Relaxed crystal structures

CuV3O8 (P-1), relaxed in r2SCAN+rVV10:
{"group": "P-1", "cell": {"a": 4.871, "b": 5.108, "c": 6.362, "alpha": 84.06, "beta": 88.94, "gamma": 67.55}, "sites": [["Cu", "1a", 0, 0, 0], ["V", "1b", 0, 0, 0.5], ["V", "2i", 0.3646, 0.3324, 0.7318], ["O", "2i", 0.2219, 0.239, 0.9498], ["O", "2i", 0.2324, 0.2203, 0.5322], ["O", "2i", 0.2394, 0.8334, 0.2594], ["O", "2i", 0.2464, 0.7048, 0.6914]]}

CsV3O8 (P21/m), relaxed in r2SCAN+rVV10:
{"group": "P2_1/m", "cell": {"a": 5, "b": 8.42, "c": 8.135, "beta": 95.64}, "sites": [["Cs", "2e", 0.5615, 0.75, 0.4422], ["V", "2e", 0.4226, 0.25, 0.0684], ["V", "4f", 0.9317, 0.0551, 0.1754], ["O", "2e", 0.6229, 0.25, 0.9285], ["O", "2e", 0.07, 0.25, 0.2429], ["O", "4f", 0.0545, 0.9395, 0.3186], ["O", "4f", 0.6042, 0.1, 0.2173], ["O", "4f", 0.1816, 0.0885, 1.004]]}

TlV3O8 (P2/c), relaxed in r2SCAN+rVV10:
{"group": "P2/c", "cell": {"a": 7.674, "b": 5.521, "c": 8.645, "beta": 94.85}, "sites": [["Tl", "2e", 0, 0.2361, 0.25], ["V", "2f", 0.5, 0.2739, 0.25], ["V", "4g", 0.2973, 0.2388, 0.8785], ["O", "4g", 0.0988, 0.2383, 0.9277], ["O", "4g", 0.3265, 0.0131, 0.2689], ["O", "4g", 0.3308, 0.491, 0.2693], ["O", "4g", 0.4466, 0.2427, 0.0409]]}

KV3O8 (Pc), relaxed in r2SCAN+rVV10:
{"group": "Pc", "cell": {"a": 5.032, "b": 8.788, "c": 8.809, "beta": 89.58}, "sites": [["K", "2a", 0.66, 0.5841, 0.33], ["V", "2a", 0.1252, 0.7457, -0.0033], ["V", "2a", 0.1317, 0.3803, 0.1287], ["V", "2a", 0.146, 0.1118, 0.8558], ["O", "2a", 0.4371, 0.7285, 0.0035], ["O", "2a", 0.4512, 0.3909, 0.1221], ["O", "2a", 0.4615, 0.1284, 0.852], ["O", "2a", 0.0218, 0.2428, -0.006], ["O", "2a", 0.0252, 0.3461, 0.312], ["O", "2a", 0.0026, 0.5548, 0.0778], ["O", "2a", 0.023, 0.1731, 0.6812], ["O", "2a", 0.0583, 0.9268, 0.9035]]}

TcB3O8 (P212121), relaxed in r2SCAN+rVV10:
{"group": "P2_12_12_1", "cell": {"a": 10.27, "b": 7.92, "c": 8.404}, "sites": [["Tc", "4a", 0.3589, 0.535, 0.4035], ["B", "4a", 0.2915, -0.0205, 0.3365], ["B", "4a", 0.3021, 0.1214, 0.0893], ["B", "4a", 0.4521, 0.197, 0.2999], ["O", "4a", 0.2485, -0.0025, 0.1824], ["O", "4a", 0.225, 0.8664, 0.4303], ["O", "4a", 0.3953, 0.0678, 0.3919], ["O", "4a", 0.391, 0.232, 0.1508], ["O", "4a", 0.4634, 0.3564, 0.3987], ["O", "4a", 0.5962, 0.156, 0.2672], ["O", "4a", 0.3866, 0.6312, 0.577], ["O", "4a", 0.2042, 0.4748, 0.3914]]}

TcB3O8 (P212121), relaxed in r2SCAN+rVV10:
{"group": "P2_12_12_1", "cell": {"a": 8.416, "b": 8.445, "c": 8.497}, "sites": [["Tc", "4a", 0.3316, 0.6066, 0.3846], ["B", "4a", 0.2372, 0.037, 0.2802], ["B", "4a", 0.1551, -0.0915, 0.0348], ["B", "4a", 0.4254, 0.2509, 0.3137], ["O", "4a", 0.1421, -0.0576, 0.1908], ["O", "4a", 0.2413, 0.0089, 0.4399], ["O", "4a", 0.4359, 0.2113, 0.4748], ["O", "4a", 0.3298, 0.1531, 0.2166], ["O", "4a", 0.3682, 0.4214, 0.2954], ["O", "4a", 0.5917, 0.2567, 0.2435], ["O", "4a", 0.4093, 0.6115, 0.5641], ["O", "4a", 0.1361, 0.6319, 0.4024]]}

TcB3O8 (P21), relaxed in r2SCAN+rVV10:
{"group": "P2_1", "cell": {"a": 8.367, "b": 8.469, "c": 8.483, "beta": 93.83}, "sites": [["Tc", "2a", 0.1664, 0, 0.3746], ["Tc", "2a", 0.3319, 0.7903, 0.8521], ["B", "2a", 0.0778, 0.635, 0.4217], ["B", "2a", 0.1469, 0.4645, 0.2092], ["B", "2a", 0.2331, 0.3387, 0.9683], ["B", "2a", 0.2596, 0.416, 0.4713], ["B", "2a", 0.3411, 0.2845, 0.7211], ["B", "2a", 0.4317, 0.1332, 0.9495], ["O", "2a", 0.0658, 0.5924, 0.2605], ["O", "2a", 0.089, 0.0291, 0.1916], ["O", "2a", 0.0895, 0.1316, 0.5161], ["O", "2a", 0.1241, 0.8074, 0.4389], ["O", "2a", 0.1348, 0.7715, 0.8138], ["O", "2a", 0.1368, 0.4321, 0.0516], ["O", "2a", 0.1829, 0.5451, 0.5253], ["O", "2a", 0.2264, 0.3555, 0.8066], ["O", "2a", 0.2394, 0.3732, 0.3144], ["O", "2a", 0.3397, 0.2349, 0.0407], ["O", "2a", 0.3562, 0.3226, 0.5674], ["O", "2a", 0.3638, 0.0234, 0.3739], ["O", "2a", 0.3685, 0.9643, 0.9638], ["O", "2a", 0.4014, 0.6242, 0.9689], ["O", "2a", 0.4137, 0.8052, 0.6797], ["O", "2a", 0.4418, 0.1724, 0.7887]]}

TcB3O8 (Pna21), relaxed in r2SCAN+rVV10:
{"group": "Pna2_1", "cell": {"a": 8.678, "b": 8.921, "c": 8.634}, "sites": [["Tc", "4a", 0.5383, 0.0875, 0.173], ["B", "4a", 0.0224, 1.0021, 0.2838], ["B", "4a", 0.919, 0.9059, 0.0372], ["B", "4a", 0.2203, 0.1906, 0.3182], ["O", "4a", 0.9368, 0.9085, 0.194], ["O", "4a", 0.0023, 0.9968, 0.4417], ["O", "4a", 0.1859, 0.1924, 0.4772], ["O", "4a", 0.1256, 0.1012, 0.221], ["O", "4a", 0.3881, 0.1432, 0.2986], ["O", "4a", 0.2169, 0.3507, 0.2545], ["O", "4a", 0.5109, 0.1522, 0.9939], ["O", "4a", 0.5453, 0.9019, 0.1613]]}

TcB3O8 (P21), relaxed in r2SCAN+rVV10:
{"group": "P2_1", "cell": {"a": 4.467, "b": 10.613, "c": 6.574, "beta": 111.09}, "sites": [["Tc", "2a", 0.2712, 0.25, 0.0616], ["B", "2a", 0.4937, 0.0115, 0.5613], ["B", "2a", 0.8867, 0.0142, 0.3596], ["B", "2a", 0.7689, 0.0222, -0.0364], ["O", "2a", 0.2071, 0.0072, 0.3901], ["O", "2a", 0.7805, 1.0027, 0.5284], ["O", "2a", 0.5001, 0.0243, 0.7682], ["O", "2a", 0.6796, 0.0338, 0.1497], ["O", "2a", 0.0055, 0.1223, -0.0388], ["O", "2a", -0.056, 0.8935, -0.0248], ["O", "2a", 0.4925, 0.2693, 0.9069], ["O", "2a", 0.504, 0.2469, 0.3274]]}

TcB3O8 (P212121), relaxed in r2SCANh:
{"group": "P2_12_12_1", "cell": {"a": 8.542, "b": 8.61, "c": 8.804}, "sites": [["Tc", "4a", 0.099, 0.1256, 0.1596], ["B", "4a", 0.0331, 0.2788, 0.7464], ["B", "4a", 0.0876, 0.5337, 0.8395], ["B", "4a", 0.243, 0.3183, 0.9263], ["O", "4a", 0.0028, 0.4357, 0.7476], ["O", "4a", 0.0574, 0.6885, 0.8446], ["O", "4a", 0.0868, 0.7042, 0.3782], ["O", "4a", 0.1147, 0.9494, 0.0869], ["O", "4a", 0.1215, 0.1109, 0.3457], ["O", "4a", 0.1477, 0.2195, 0.837], ["O", "4a", 0.2063, 0.4774, 0.9271], ["O", "4a", 0.2426, 0.257, 0.0886]]}
